Relaxed point defects in Ag2HgSiSe3S (Cm)

Each is one defect in a periodic cell, named by the atoms that it adds and removes. Nearby atoms may have rearranged, and its site needn't be the most stable one. Unless it was free, the lattice is the bulk crystal's, which may come from another functional.

One interstitial Fe atom (Ag12FeHg6S6Se18Si6, charge +2, atomic moments summing to 3.7 μB), loosely relaxed in r2SCAN+rVV10:
49
Lattice="-8.1724 4.0459 5.7908 -4.1772 8.0918 -5.8388 -4.1772 -8.0918 -5.8388" pbc="T T T"
S -8.375 -0.035 -9.915
Si -10.175 0.005 -8.839
Si -6.327 3.884 -8.801
Se -6.515 2.082 -7.461
Se -6.338 -2.275 -7.435
Se -10.52 1.742 -7.373
Ag -4.307 -6.449 -5.86
Ag -8.532 -2.159 -5.907
Ag -4.246 6.41 -5.923
Ag -4.369 -1.888 -5.792
Ag -12.746 1.898 -5.797
Ag -8.595 2.316 -5.752
Ag -4.637 2.048 -5.736
Ag -8.539 6.089 -5.649
Se -11.936 4.16 -4.63
Se -7.675 8.348 -4.592
Se -3.811 -4.129 -4.516
Se -7.846 0.028 -4.537
Se -3.693 4.143 -4.525
S -4.368 0.054 -4.277
S -8.299 -3.941 -4.193
S -12.504 -0.007 -4.231
S -8.394 4.135 -4.128
Si -10.071 -3.964 -3.082
Si -14.274 0.017 -3.083
Si -10.213 4.002 -3.079
Hg -9.979 -0.037 -3.015
Si -6.1 -0.002 -3.039
Hg -13.957 3.919 -3.021
Hg -9.477 7.525 -3.025
Hg -5.887 -4.155 -2.9
Hg -5.779 4.038 -2.942
Se -10.356 10.277 -1.873
Se -10.463 2.222 -1.675
Se -2.2 -2.355 -1.56
Se -10.327 -2.251 -1.601
Se -6.176 -1.804 -1.638
Se -6.332 1.791 -1.63
Se -2.119 2.315 -1.563
Se -10.596 5.753 -1.589
Se -6.363 6.281 -1.643
Ag -4.359 2.514 -0.165
Ag -8.275 -1.55 -0.079
Ag -8.488 1.691 -0.07
Ag -8.565 6.288 -0.065
Se -7.729 4.034 1.301
S -8.427 0.037 1.842
Fe -8.393 2.194 2.815
Hg -10.285 4.207 2.769

One interstitial Fe atom (Ag12FeHg6S6Se18Si6, charge +4, atomic moments summing to 3.7 μB), loosely relaxed in r2SCAN+rVV10:
49
Lattice="-8.1724 4.0459 5.7908 -4.1772 8.0918 -5.8388 -4.1772 -8.0918 -5.8388" pbc="T T T"
S -8.378 -0.163 -9.916
Si -10.176 -0.022 -8.847
Se -6.346 -2.162 -7.489
Se -10.433 1.769 -7.447
Se -6.545 2.272 -7.448
Ag -4.281 -2.023 -5.982
Ag -4.274 6.326 -5.959
Ag -8.487 -2.262 -5.905
Ag -12.522 1.8 -5.843
Ag -4.608 2.037 -5.806
Ag -8.387 5.984 -5.786
Ag -8.615 2.301 -5.687
Se -3.826 -4.154 -4.576
Se -8.012 -0.021 -4.565
Se -11.943 4.067 -4.594
Se -7.682 8.257 -4.611
S -4.554 -0.066 -4.456
Se -3.695 4.095 -4.51
S -8.351 -4.034 -4.222
S -12.529 -0.063 -4.244
S -8.383 4.147 -4.131
Si -6.24 -0.023 -3.111
Si -14.274 0.089 -3.065
Si -10.208 3.993 -3.069
Hg -5.936 -4.098 -2.994
Si -10.093 -4.004 -3.046
Hg -10.154 -0.05 -3.011
Hg -5.817 4.125 -2.973
Hg -13.995 4.154 -3.004
Hg -9.464 7.459 -3.042
Hg -2.822 0.652 -2.932
Se -2.138 -2.1 -1.809
Se -10.286 10.225 -1.793
Se -6.125 -1.793 -1.676
Se -6.277 1.795 -1.726
Se -10.235 -2.273 -1.579
Se -10.305 2.212 -1.649
Se -10.575 5.752 -1.596
Se -6.348 6.299 -1.582
Se -1.961 2.42 -1.45
Ag -4.325 2.373 -0.17
Ag -8.16 -1.726 -0.059
Ag -8.542 6.209 -0.068
Ag -12.288 -2.519 -0.013
Ag -8.291 1.864 -0.041
Se -7.866 4.047 1.518
S -8.409 0.005 1.733
Si -10.316 -0.04 2.746
Fe -8.177 2.032 2.803

One interstitial Fe atom (Ag12FeHg6S6Se18Si6, atomic moments summing to 2.1 μB), loosely relaxed in r2SCAN+rVV10:
49
Lattice="-8.1724 4.0459 5.7908 -4.1772 8.0918 -5.8388 -4.1772 -8.0918 -5.8388" pbc="T T T"
S -8.384 0.177 -9.921
Si -10.199 0.03 -8.865
Se -6.399 2.025 -7.453
Se -6.272 -2.381 -7.391
Se -10.572 1.761 -7.393
Se -6.301 5.585 -7.217
Ag -4.46 -6.581 -6.21
Ag -8.462 -2.123 -5.903
Ag -8.536 2.291 -5.885
Ag -4.414 2.274 -5.849
Ag -12.764 2.065 -5.699
Ag -8.549 6.034 -5.711
Ag -4.354 -2.052 -5.622
Se -11.92 4.273 -4.575
Se -7.693 8.263 -4.62
Se -3.663 -4.277 -4.522
S -4.768 0.161 -4.503
Se -3.732 4.314 -4.506
Se -8.126 0.056 -4.425
S -8.142 -3.974 -4.255
S -12.572 0.028 -4.278
S -8.413 4.076 -4.178
Si -9.905 -4 -3.102
Si -10.193 4.008 -3.051
Hg -5.798 -4.17 -3
Si -6.295 0.038 -3.044
Hg -13.966 3.821 -2.982
Hg -5.858 3.966 -2.983
Hg -9.645 7.779 -2.985
Hg -10.273 -0.121 -2.922
Si -14.381 7.939 -2.936
Se -2.217 2.012 -1.968
Se -10.306 10.259 -1.868
Se -6.205 -1.794 -1.69
Se -10.507 2.239 -1.651
Se -6.286 6.288 -1.68
Se -6.365 1.789 -1.56
Se -10.192 -2.354 -1.5
Se -10.391 5.752 -1.548
Ag -4.151 2.454 -0.251
Ag -12.352 10.691 -0.136
Ag -8.211 -1.35 -0.018
Ag -8.577 1.763 0.024
Ag -8.364 6.188 0.021
Se -7.49 4.03 1.332
S -8.316 0.147 1.947
Hg -10.607 3.488 2.079
Si -10.149 8.01 2.756
Fe -8.458 2.473 2.948

One interstitial Fe atom (Ag12FeHg6S6Se18Si6, charge +1, atomic moments summing to 2.9 μB), loosely relaxed in r2SCAN+rVV10:
49
Lattice="-8.1724 4.0459 5.7908 -4.1772 8.0918 -5.8388 -4.1772 -8.0918 -5.8388" pbc="T T T"
S -8.372 0.019 -9.91
Si -10.187 0.012 -8.854
Si -6.276 3.842 -8.767
Se -6.281 -2.294 -7.402
Se -10.541 1.768 -7.41
Se -6.466 2.035 -7.433
Ag -4.35 -6.546 -6.015
Ag -4.337 6.537 -5.965
Ag -8.503 -2.176 -5.934
Ag -4.484 2.156 -5.82
Ag -8.589 2.283 -5.801
Ag -12.733 1.989 -5.75
Ag -4.349 -1.97 -5.642
Ag -8.587 6.052 -5.638
Se -11.905 4.231 -4.602
Se -7.669 8.287 -4.625
Se -3.722 -4.242 -4.547
Se -7.958 0.014 -4.495
Se -3.72 4.248 -4.514
S -4.502 0.118 -4.354
S -8.215 -3.964 -4.217
S -12.538 0.021 -4.243
S -8.385 4.092 -4.147
Si -9.99 -4.011 -3.105
Si -14.303 0.012 -3.08
Si -10.181 4.033 -3.055
Hg -5.816 -4.143 -2.965
Hg -10.094 -0.039 -2.964
Si -6.173 0.024 -3.047
Hg -13.927 3.881 -3.001
Hg -9.57 7.789 -2.952
Hg -5.812 4.049 -2.931
Se -10.345 10.258 -1.846
Se -6.185 -1.801 -1.671
Se -10.504 2.257 -1.65
Se -10.263 -2.309 -1.588
Se -6.376 1.798 -1.613
Se -2.17 2.273 -1.645
Se -10.446 5.79 -1.567
Se -6.359 6.307 -1.63
Se -2.25 -2.446 -1.531
Ag -4.35 2.463 -0.165
Ag -8.25 -1.45 -0.061
Ag -8.565 1.572 -0.068
Ag -8.486 6.162 0.093
Se -7.567 3.951 1.253
S -8.364 0.05 1.931
Hg -10.403 4.127 2.635
Fe -8.517 2.335 2.828

One interstitial Fe atom (Ag12FeHg6S6Se18Si6, charge +3, atomic moments summing to 4.5 μB), loosely relaxed in r2SCAN+rVV10:
49
Lattice="-8.1724 4.0459 5.7908 -4.1772 8.0918 -5.8388 -4.1772 -8.0918 -5.8388" pbc="T T T"
S -8.36 -0.039 -9.928
Si -10.159 0.008 -8.851
Se -6.377 -2.207 -7.488
Se -6.557 2.215 -7.477
Se -10.475 1.764 -7.41
Ag -8.529 -2.257 -5.928
Ag -4.371 -1.816 -5.937
Ag -4.666 2.045 -5.786
Ag -4.369 -6.348 -5.742
Ag -12.561 1.785 -5.749
Ag -8.597 2.241 -5.696
Ag -8.422 6.037 -5.697
Se -7.856 -0.042 -4.556
Se -11.944 4.1 -4.62
Se -7.66 8.338 -4.61
Se -3.85 -4.01 -4.547
Se -3.685 4.105 -4.532
S -4.412 0.049 -4.335
S -12.5 -0.107 -4.189
S -8.401 -3.942 -4.132
S -8.383 4.115 -4.142
Si -14.284 0.046 -3.073
Si -6.12 0.011 -3.055
Si -10.201 3.976 -3.09
Hg -9.398 7.395 -3.065
Si -10.148 -3.951 -2.996
Hg -9.959 -0.063 -3.011
Hg -2.324 0.314 -2.959
Hg -13.99 4.046 -3.024
Hg -5.776 4.061 -2.966
Hg -5.906 -4.1 -2.878
Se -10.276 10.245 -1.784
Se -2.094 -2.199 -1.669
Se -6.331 1.813 -1.662
Se -10.414 2.197 -1.681
Se -6.121 -1.768 -1.614
Se -10.608 5.725 -1.604
Se -6.356 6.29 -1.644
Se -10.414 -2.237 -1.543
Se -2.149 2.403 -1.471
Ag -8.275 -1.698 -0.137
Ag -8.432 1.757 -0.055
Ag -4.43 2.52 -0.102
Ag -8.567 6.272 -0.105
Ag -12.365 10.418 -0.106
Se -7.911 4.011 1.469
S -8.427 -0.032 1.752
Si -10.345 -0.081 2.753
Fe -8.176 1.992 2.824
